Relaxed surfaces of Dy5AsS5 (C2/m)

Miller indices refer to the conventional cell with roughly a = 12.5 Å, b = 5.6 Å, c = 7.9 Å, beta = 108.5°. A slab's termination, or an adsorbate's site, needn't be the most stable one. Unless it was free, the lattice is the bulk crystal's, which may come from another functional.

A (010) slab (4 As, 20 Dy and 20 S atoms), relaxed in r2SCAN:
44
Lattice="7.8776 0 0 3.9225 11.8134 0 0 0 23.6636" pbc="T T F"
As 0 0 7.439
S 3.939 0 7.441
S 3.871 3.865 7.638
S 7.929 7.948 7.638
S 7.963 3.85 7.652
S 3.838 7.964 7.652
Dy 5.905 2.009 7.817
Dy 1.961 5.907 7.772
Dy 5.895 9.804 7.817
Dy 2.003 1.915 7.865
Dy 9.797 9.898 7.865
Dy 0 0 10.434
S 5.914 1.979 10.437
Dy 7.815 4.01 10.431
As 1.961 5.907 10.448
S 5.9 5.907 10.437
Dy 3.985 7.803 10.431
S 5.886 9.834 10.437
S 1.94 2.006 10.483
Dy 3.984 3.958 10.458
Dy 7.816 7.855 10.458
S 9.86 9.807 10.483
As 0 0 13.216
S 3.939 0 13.226
Dy 2.024 1.896 13.233
Dy 5.855 1.948 13.206
S 3.924 3.928 13.227
S 7.899 3.901 13.18
Dy 1.961 5.907 13.23
S 3.901 7.913 13.18
S 7.876 7.886 13.227
Dy 5.945 9.865 13.206
Dy 9.776 9.917 13.233
Dy 3.934 3.898 15.847
Dy 7.835 3.991 15.798
Dy 3.965 7.822 15.798
Dy 7.866 7.916 15.847
Dy 0 0 15.892
S 5.967 2.041 16.025
S 1.876 2.057 16.012
S 5.833 9.772 16.025
S 9.924 9.756 16.012
As 1.961 5.907 16.224
S 5.9 5.907 16.223

A (20-1) slab (2 As, 10 Dy and 10 S atoms), relaxed in r2SCAN with the first 11 atoms held:
22
Lattice="5.5491 0 0 2.7745 8.3602 0 0 0 23.7467" pbc="T T F"
Dy 2.775 0.085 10.489
S 2.775 2.787 10.493
Dy 2.775 5.49 10.497
S 5.549 5.643 10.476
S 2.775 8.292 10.511
S 2.775 0.008 13.246
Dy 2.775 2.763 13.236
Dy 5.549 0.026 13.317
S 5.549 2.782 13.307
As 2.775 5.575 13.276
Dy 5.549 5.575 13.276
S 5.549 2.821 7.461
As 5.549 8.354 7.496
S 2.775 5.565 7.67
Dy 5.549 0.052 7.864
Dy 2.775 2.787 7.896
Dy 5.549 5.547 7.869
S 5.549 0.023 16.015
Dy 5.549 2.66 15.964
Dy 2.775 5.694 15.975
S 2.775 2.93 16.064
S 5.549 5.397 16.093
